Relaxed structures: Pnma Pt2Ge3(100) on P63/mmc Ta2GaC(0001)

3 cells of Pt2Ge3(100) on 8 of Ta2GaC(0001), with [001] along [11-20]; the film is strained by +4.1% and −0.2% in the plane and −1.8% along its normal. The learned potential PET-MAD placed the film on the substrate, for up to three pairs of terminations. DFT then relaxed up to 6 Å on each side of the interface, with the rest of the substrate held and the rest of the film rigid, and the same atoms of each slab alone.

The interface (16 C, 16 Ga, 36 Ge, 24 Pt and 32 Ta atoms), relaxed in r2SCAN+rVV10:
124
Lattice="6.1932 0 0 0 10.7269 0 0 0 40.96" pbc="T T F"
Ga 0.002 1.788 6.59
Ga 3.099 1.788 6.59
Ga 1.55 4.469 6.59
Ga 4.647 4.469 6.59
Ga 0.002 7.151 6.59
Ga 3.099 7.151 6.59
Ga 1.55 9.833 6.59
Ga 4.647 9.833 6.59
Ta 1.55 0.899 8.716
Ta 4.646 0.899 8.716
Ta 0.001 3.58 8.716
Ta 3.098 3.58 8.716
Ta 1.55 6.262 8.716
Ta 4.646 6.262 8.716
Ta 0.001 8.944 8.716
Ta 3.098 8.944 8.716
C 0.002 0.003 9.951
C 3.099 0.003 9.951
C 1.55 2.685 9.951
C 4.647 2.685 9.951
C 0.002 5.367 9.951
C 3.099 5.367 9.951
C 1.55 8.049 9.951
C 4.647 8.049 9.951
Ta 0 1.792 11.209
Ta 3.097 1.792 11.209
Ta 1.548 4.474 11.209
Ta 4.645 4.474 11.209
Ta 0 7.156 11.209
Ta 3.097 7.156 11.209
Ta 1.548 9.837 11.209
Ta 4.645 9.837 11.209
Ga 1.548 0.894 13.362
Ga 4.645 0.894 13.362
Ga 0 3.576 13.362
Ga 3.097 3.576 13.362
Ga 1.548 6.257 13.362
Ga 4.645 6.257 13.362
Ga 0 8.939 13.362
Ga 3.097 8.939 13.362
Ta 3.086 1.792 15.503
Ta 6.177 1.786 15.502
Ta 1.533 4.469 15.52
Ta 4.606 4.46 15.544
Ta 3.067 7.134 15.538
Ta 6.18 7.136 15.539
Ta 1.531 9.812 15.509
Ta 4.637 9.81 15.507
C 1.545 2.673 16.733
C 3.084 10.722 16.72
C 6.173 10.715 16.726
C 4.618 2.663 16.767
C 3.068 5.33 16.805
C 6.136 5.339 16.767
C 1.52 8.026 16.792
C 4.643 8.059 16.759
Ta 1.515 0.864 17.945
Ta 4.635 0.865 17.945
Ta 6.186 3.553 17.96
Ta 1.483 6.205 17.984
Ta 4.592 6.276 17.978
Ta 3.073 8.947 17.971
Ta 6.159 8.962 18.024
Ta 3.04 3.508 18.053
Ge 1.334 2.284 20.132
Ge 5.041 4.864 20.161
Ge 2.588 6.9 20.194
Ge 4.663 8.968 20.233
Ge 2.207 10.099 20.185
Pt 6.141 0.263 20.342
Ge 4.138 1.98 20.273
Pt 0.106 7.096 20.302
Pt 1.355 4.586 20.427
Pt 3.798 3.742 21.925
Pt 3.802 0.016 21.963
Pt 3.98 7.373 22.05
Ge 0.127 3.841 22.754
Ge 0.178 7.321 22.832
Ge 0.059 0.201 22.854
Ge 3.011 1.909 23.446
Ge 3.008 5.551 23.434
Ge 2.986 9.069 23.52
Pt 0.734 1.987 24.447
Pt 0.74 5.574 24.505
Pt 0.717 9.127 24.471
Pt 4.498 0.183 24.735
Pt 4.498 3.759 24.735
Pt 4.498 7.334 24.735
Ge 2.206 0.181 25.763
Ge 2.206 3.756 25.763
Ge 2.206 7.332 25.763
Ge 5.156 1.981 26.395
Ge 5.156 5.557 26.395
Ge 5.156 9.132 26.395
Pt 1.334 1.962 27.369
Pt 1.334 5.537 27.369
Pt 1.334 9.113 27.369
Ge 3.625 1.948 28.371
Ge 3.625 5.523 28.371
Ge 3.625 9.099 28.371
Ge 0.527 0.162 28.909
Ge 0.527 3.737 28.909
Ge 0.527 7.313 28.909
Pt 4.432 0.166 29.897
Pt 4.432 3.741 29.897
Pt 4.432 7.317 29.897
Ge 2.064 0.168 30.893
Ge 2.064 3.744 30.893
Ge 2.064 7.319 30.893
Ge 5.297 1.953 31.52
Ge 5.297 5.529 31.52
Ge 5.297 9.104 31.52
Pt 1.381 1.955 32.597
Pt 1.381 5.53 32.597
Pt 1.381 9.106 32.597
Pt 3.817 0.169 32.754
Pt 3.817 3.745 32.754
Pt 3.817 7.321 32.754
Ge 6.186 0.162 33.706
Ge 6.186 3.738 33.706
Ge 6.186 7.314 33.706
Ge 3.162 1.953 34.415
Ge 3.162 5.529 34.415
Ge 3.162 9.104 34.415

The strained slab of Pnma Pt2Ge3(100) alone (36 Ge and 24 Pt atoms), relaxed in r2SCAN+rVV10:
60
Lattice="6.1932 0 0 0 10.7269 0 0 0 28" pbc="T T F"
Ge 2.891 5.967 6.624
Ge 1.427 2.178 6.898
Ge 5.008 8.671 7.069
Ge 3.894 1.783 7.31
Ge 5.197 5.349 7.306
Pt 5.999 0.451 7.419
Pt 0.94 7.248 7.608
Ge 1.634 9.581 7.615
Pt 1.25 4.42 7.729
Pt 3.673 10.332 8.675
Pt 3.794 3.768 8.78
Pt 3.715 7.166 8.809
Ge 6.137 3.602 9.698
Ge 6.054 0.054 9.818
Ge 6.094 7.202 9.79
Ge 2.917 1.753 10.208
Ge 2.817 5.402 10.385
Ge 2.841 8.926 10.479
Pt 0.605 1.84 11.362
Pt 0.537 5.395 11.401
Pt 0.543 8.989 11.408
Pt 4.3 0.033 11.634
Pt 4.3 3.608 11.634
Pt 4.3 7.184 11.634
Ge 2.008 0.03 12.663
Ge 2.008 3.606 12.663
Ge 2.008 7.182 12.663
Ge 4.957 1.831 13.294
Ge 4.957 5.406 13.294
Ge 4.957 8.982 13.294
Pt 1.135 1.811 14.268
Pt 1.135 5.387 14.268
Pt 1.135 8.962 14.268
Ge 3.426 1.797 15.271
Ge 3.426 5.373 15.271
Ge 3.426 8.948 15.271
Ge 0.329 0.011 15.809
Ge 0.329 3.587 15.809
Ge 0.329 7.162 15.809
Pt 4.234 0.015 16.797
Pt 4.234 3.591 16.797
Pt 4.234 7.167 16.797
Ge 1.866 0.018 17.793
Ge 1.866 3.593 17.793
Ge 1.866 7.169 17.793
Ge 5.099 1.803 18.419
Ge 5.099 5.378 18.419
Ge 5.099 8.954 18.419
Pt 1.183 1.804 19.497
Pt 1.183 5.38 19.497
Pt 1.183 8.956 19.497
Pt 3.619 0.019 19.654
Pt 3.619 3.595 19.654
Pt 3.619 7.17 19.654
Ge 5.987 0.012 20.606
Ge 5.987 3.588 20.606
Ge 5.987 7.163 20.606
Ge 2.963 1.803 21.315
Ge 2.963 5.378 21.315
Ge 2.963 8.954 21.315

The interface (16 C, 16 Ga, 36 Ge, 24 Pt and 32 Ta atoms), relaxed in r2SCAN+rVV10:
124
Lattice="6.1932 0 0 0 10.7269 0 0 0 43.2" pbc="T T F"
Ga 0.002 1.788 7.596
Ga 3.099 1.788 7.596
Ga 1.55 4.469 7.596
Ga 4.647 4.469 7.596
Ga 0.002 7.151 7.596
Ga 3.099 7.151 7.596
Ga 1.55 9.833 7.596
Ga 4.647 9.833 7.596
Ta 1.55 0.899 9.721
Ta 4.646 0.899 9.721
Ta 0.001 3.58 9.721
Ta 3.098 3.58 9.721
Ta 1.55 6.262 9.721
Ta 4.646 6.262 9.721
Ta 0.001 8.944 9.721
Ta 3.098 8.944 9.721
C 0.002 0.003 10.957
C 3.099 0.003 10.957
C 1.55 2.685 10.957
C 4.647 2.685 10.957
C 0.002 5.367 10.957
C 3.099 5.367 10.957
C 1.55 8.049 10.957
C 4.647 8.049 10.957
Ta 0 1.792 12.215
Ta 3.097 1.792 12.215
Ta 1.548 4.474 12.215
Ta 4.645 4.474 12.215
Ta 0 7.156 12.215
Ta 3.097 7.156 12.215
Ta 1.548 9.837 12.215
Ta 4.645 9.837 12.215
Ga 1.548 0.894 14.368
Ga 4.645 0.894 14.368
Ga 0 3.576 14.368
Ga 3.097 3.576 14.368
Ga 1.548 6.257 14.368
Ga 4.645 6.257 14.368
Ga 0 8.939 14.368
Ga 3.097 8.939 14.368
Ta 3.088 1.813 16.527
Ta 6.188 1.813 16.527
Ta 1.564 4.474 16.539
Ta 4.653 4.472 16.538
Ta 0.002 7.155 16.522
Ta 3.099 7.15 16.511
Ta 1.539 9.84 16.508
Ta 4.646 9.829 16.518
C 6.188 0.002 17.736
C 1.531 8.04 17.736
C 3.092 10.713 17.747
C 1.552 2.719 17.795
C 4.619 2.709 17.787
C 0.014 5.352 17.766
C 3.118 5.379 17.776
C 4.654 8.046 17.765
Ta 1.538 0.901 18.939
Ta 4.634 0.905 18.939
Ta 3.067 8.924 18.94
Ta 0.005 3.581 19.018
Ta 1.559 6.261 18.997
Ta 4.655 6.26 18.954
Ta 0.017 8.961 19
Ta 3.1 3.604 19.073
Ge 6.153 1.328 21.138
Ge 3.157 1.715 21.1
Ge 4.427 9.651 21.057
Ge 3.369 6.218 21.21
Ge 0.957 7.731 21.217
Pt 1.849 10.194 21.215
Ge 0.841 4.763 21.309
Pt 3.109 3.916 22.133
Pt 3.16 8.159 22.73
Pt 5.666 6.486 22.828
Pt 5.686 3.041 22.868
Pt 5.77 10.207 23.031
Ge 1.88 10.219 23.827
Ge 1.698 2.945 23.914
Ge 1.646 6.542 23.978
Ge 4.943 1.269 24.487
Ge 4.917 4.771 24.48
Ge 5.005 8.35 24.457
Pt 2.627 1.208 25.418
Pt 2.6 4.764 25.401
Pt 2.627 8.377 25.472
Ge 0.324 1.209 26.451
Ge 0.324 4.785 26.451
Ge 0.324 8.361 26.451
Ge 3.424 2.996 26.981
Ge 3.424 6.572 26.981
Ge 3.424 10.147 26.981
Pt 5.712 2.981 27.99
Pt 5.712 6.557 27.99
Pt 5.712 10.132 27.99
Ge 1.892 2.958 28.96
Ge 1.892 6.533 28.96
Ge 1.892 10.109 28.96
Ge 4.838 1.182 29.596
Ge 4.838 4.758 29.596
Ge 4.838 8.333 29.596
Pt 2.546 1.179 30.622
Pt 2.546 4.755 30.622
Pt 2.546 8.331 30.622
Pt 0.095 2.979 30.854
Pt 0.095 6.554 30.854
Pt 0.095 10.13 30.854
Ge 3.983 2.969 31.854
Ge 3.983 6.545 31.854
Ge 3.983 10.12 31.854
Ge 0.743 1.191 32.501
Ge 0.743 4.766 32.501
Ge 0.743 8.342 32.501
Pt 3.109 1.186 33.502
Pt 3.109 4.762 33.502
Pt 3.109 8.338 33.502
Ge 5.394 1.182 34.467
Ge 5.394 4.757 34.467
Ge 5.394 8.333 34.467
Ge 2.374 2.973 35.058
Ge 2.374 6.548 35.058
Ge 2.374 10.124 35.058
Pt 0.103 2.97 35.749
Pt 0.103 6.545 35.749
Pt 0.103 10.121 35.749

The strained slab of Pnma Pt2Ge3(100) alone (36 Ge and 24 Pt atoms), relaxed in r2SCAN+rVV10:
60
Lattice="6.1932 0 0 0 10.7269 0 0 0 28" pbc="T T F"
Ge 4.322 3.002 6.549
Ge 4.323 6.576 6.548
Ge 4.321 10.152 6.551
Ge 1.31 1.213 7.377
Ge 1.31 4.789 7.378
Ge 1.31 8.364 7.378
Pt 3.709 1.214 8.235
Pt 3.709 4.789 8.234
Pt 3.709 8.362 8.234
Pt 6.089 3.001 8.415
Pt 6.089 6.576 8.415
Pt 6.089 10.152 8.414
Ge 2.207 3.002 9.521
Ge 2.207 6.577 9.521
Ge 2.208 10.153 9.52
Ge 5.419 1.213 10.142
Ge 5.419 4.788 10.143
Ge 5.419 8.364 10.143
Pt 3.086 1.215 11.127
Pt 3.086 4.79 11.127
Pt 3.086 8.366 11.127
Ge 0.816 1.22 12.106
Ge 0.816 4.795 12.106
Ge 0.816 8.371 12.106
Ge 3.917 3.007 12.637
Ge 3.917 6.582 12.637
Ge 3.917 10.158 12.637
Pt 0.011 2.991 13.645
Pt 0.011 6.567 13.645
Pt 0.011 10.143 13.645
Ge 2.385 2.968 14.616
Ge 2.385 6.544 14.616
Ge 2.385 10.119 14.616
Ge 5.33 1.192 15.251
Ge 5.33 4.768 15.251
Ge 5.33 8.344 15.251
Pt 3.039 1.19 16.278
Pt 3.039 4.765 16.278
Pt 3.039 8.341 16.278
Pt 0.587 2.989 16.509
Pt 0.587 6.565 16.509
Pt 0.587 10.14 16.509
Ge 4.475 2.979 17.509
Ge 4.475 6.555 17.509
Ge 4.475 10.131 17.509
Ge 1.236 1.201 18.156
Ge 1.236 4.777 18.156
Ge 1.236 8.352 18.156
Pt 3.602 1.197 19.157
Pt 3.602 4.772 19.157
Pt 3.602 8.348 19.157
Ge 5.886 1.192 20.123
Ge 5.886 4.768 20.123
Ge 5.886 8.343 20.123
Ge 2.866 2.983 20.714
Ge 2.866 6.559 20.714
Ge 2.866 10.134 20.714
Pt 0.596 2.98 21.404
Pt 0.596 6.556 21.404
Pt 0.596 10.131 21.404
